Relaxed point defects in YNaSi4 (I-4m2)

Each is one defect in a periodic cell, named by the atoms that it adds and removes. Nearby atoms may have rearranged, and its site needn't be the most stable one. Unless it was free, the lattice is the bulk crystal's, which may come from another functional.

One Na vacancy (Na8Si36Y9), relaxed in r2SCAN:
53
Lattice="6.2653 6.2653 6.7323 6.2653 -6.2653 6.7323 25.061 0 13.4646" pbc="T T T"
Si 2.067 0.027 2.199
Si 6.265 0.013 4.512
Si 8.368 0.016 5.588
Y 6.265 -2.068 6.709
Y 6.265 2.101 6.719
Si 8.353 -0.003 7.85
Si 12.53 0.008 7.84
Si 8.354 4.203 7.85
Si 8.26 -4.165 7.86
Si 8.333 -2.092 8.931
Si 12.53 -2.077 8.929
Si 8.35 2.1 8.927
Si 12.53 2.1 8.928
Na 10.425 -4.165 10.07
Na 10.44 0.009 10.085
Na 14.621 0.009 10.085
Na 18.796 -0.005 10.1
Na 10.44 4.191 10.086
Si 12.53 -2.082 11.244
Si 16.723 -2.103 11.24
Si 12.53 2.098 11.244
Si 16.707 2.097 11.242
Si 18.796 -2.16 12.312
Si 14.633 -2.072 12.321
Si 14.622 2.104 12.331
Si 18.796 2.105 12.323
Y 12.53 0.005 13.442
Y 16.7 -4.165 13.462
Y 20.892 -4.165 13.462
Y 16.708 0.013 13.451
Y 20.883 0.013 13.451
Y 16.708 4.187 13.452
Si 18.796 -2.074 14.573
Si 22.972 -2.062 14.582
Si 18.796 2.1 14.58
Si 23.066 2.1 14.592
Si 22.976 -4.165 15.659
Si 18.796 0.01 15.661
Si 22.993 0.027 15.664
Si 22.993 4.173 15.663
Na 20.886 -2.075 16.818
Na 25.061 -2.062 16.833
Na 20.901 2.1 16.802
Si 27.15 -4.169 17.975
Si 22.989 0.028 17.973
Si 27.133 0.028 17.973
Si 27.133 4.162 17.972
Si 25.061 0.109 19.043
Si 29.234 -4.161 19.064
Si 29.223 0.016 19.053
Si 29.223 4.193 19.053
Y 27.148 -2.078 20.184
Si 29.238 -0.003 21.315

One Y vacancy (Na9Si36Y8), relaxed in r2SCAN:
53
Lattice="6.2653 6.2653 6.7323 6.2653 -6.2653 6.7323 25.061 0 13.4646" pbc="T T T"
Na 4.192 -2.073 3.368
Na 4.192 2.074 3.368
Si 6.266 0.001 4.529
Si 8.358 0.001 5.623
Y 10.461 -2.07 6.734
Y 10.461 2.071 6.734
Si 8.365 -4.207 7.861
Si 8.387 0.001 7.889
Si 12.531 0.001 7.865
Si 8.365 4.208 7.861
Si 8.363 -2.117 8.94
Si 8.363 2.119 8.94
Si 12.531 -2.099 8.956
Si 12.531 2.1 8.956
Na 14.605 -4.191 10.1
Na 10.451 0.001 10.128
Na 14.611 0.001 10.128
Na 18.797 0.001 10.1
Na 14.605 4.192 10.1
Si 16.678 -2.096 11.26
Si 12.531 -2.02 11.258
Si 12.531 2.021 11.258
Si 16.678 2.097 11.26
Si 14.589 -2.098 12.339
Si 18.797 -2.12 12.31
Si 14.589 2.099 12.339
Si 18.797 2.122 12.31
Y 16.728 0.001 13.444
Y 20.865 0.001 13.444
Y 20.867 -4.194 13.466
Y 20.867 4.195 13.466
Si 18.797 -2.091 14.576
Si 22.963 -2.057 14.593
Si 18.797 2.093 14.576
Si 22.963 2.058 14.593
Si 22.965 -4.147 15.672
Si 18.797 0.001 15.67
Si 23.042 0.001 15.674
Si 27.082 0.001 15.674
Si 22.965 4.148 15.672
Na 25.062 -2.08 16.804
Na 25.062 2.081 16.804
Si 27.18 -4.168 17.992
Si 22.962 0.001 17.976
Si 27.161 0.001 17.976
Si 27.18 4.169 17.992
Si 29.269 -4.166 19.071
Si 25.062 0.001 19.066
Si 29.235 0.001 19.088
Si 29.269 4.167 19.071
Y 31.327 -2.067 20.22
Y 31.327 2.069 20.22
Si 29.206 0.001 21.354

One Si vacancy (Na9Si35Y9), relaxed in r2SCAN:
53
Lattice="6.2653 6.2653 6.7323 6.2653 -6.2653 6.7323 25.061 0 13.4646" pbc="T T T"
Si 2.158 0 2.275
Na 4.172 -2.102 3.373
Na 4.172 2.102 3.373
Si 6.265 0 4.496
Si 8.326 0 5.582
Y 10.401 -2.084 6.733
Y 10.401 2.084 6.733
Si 12.531 0 7.597
Si 8.342 -4.206 7.871
Si 8.339 0 7.852
Si 8.342 4.206 7.871
Si 8.332 -2.101 8.944
Si 12.531 -1.966 8.918
Si 12.531 1.966 8.918
Si 8.332 2.101 8.944
Na 14.624 -4.163 10.105
Na 10.457 0 10.054
Na 14.604 0 10.054
Na 18.796 0 10.126
Na 14.624 4.163 10.105
Si 12.531 -2.067 11.247
Si 12.531 2.067 11.247
Si 16.705 -2.073 11.257
Si 16.705 2.073 11.257
Si 14.616 -2.074 12.337
Si 14.616 2.074 12.337
Si 18.796 -2.172 12.355
Si 18.796 2.172 12.355
Y 16.717 0 13.45
Y 20.875 0 13.45
Y 25.061 0 13.494
Si 18.796 -2.145 14.618
Si 22.984 -2.059 14.604
Si 18.796 2.145 14.618
Si 22.984 2.059 14.604
Si 18.796 0 15.648
Si 22.995 -4.164 15.676
Si 22.903 0 15.74
Si 22.995 4.164 15.676
Na 25.061 -1.973 16.93
Na 25.061 1.973 16.93
Si 27.151 -4.192 17.989
Si 27.151 4.192 17.989
Si 22.997 0 18.069
Si 27.125 0 18.069
Si 29.266 0 19.047
Si 29.241 -4.191 19.069
Si 29.241 4.191 19.069
Y 27.19 -2.084 20.198
Y 31.326 -2.11 20.202
Y 27.19 2.084 20.198
Y 31.326 2.11 20.202
Si 29.253 0 21.317
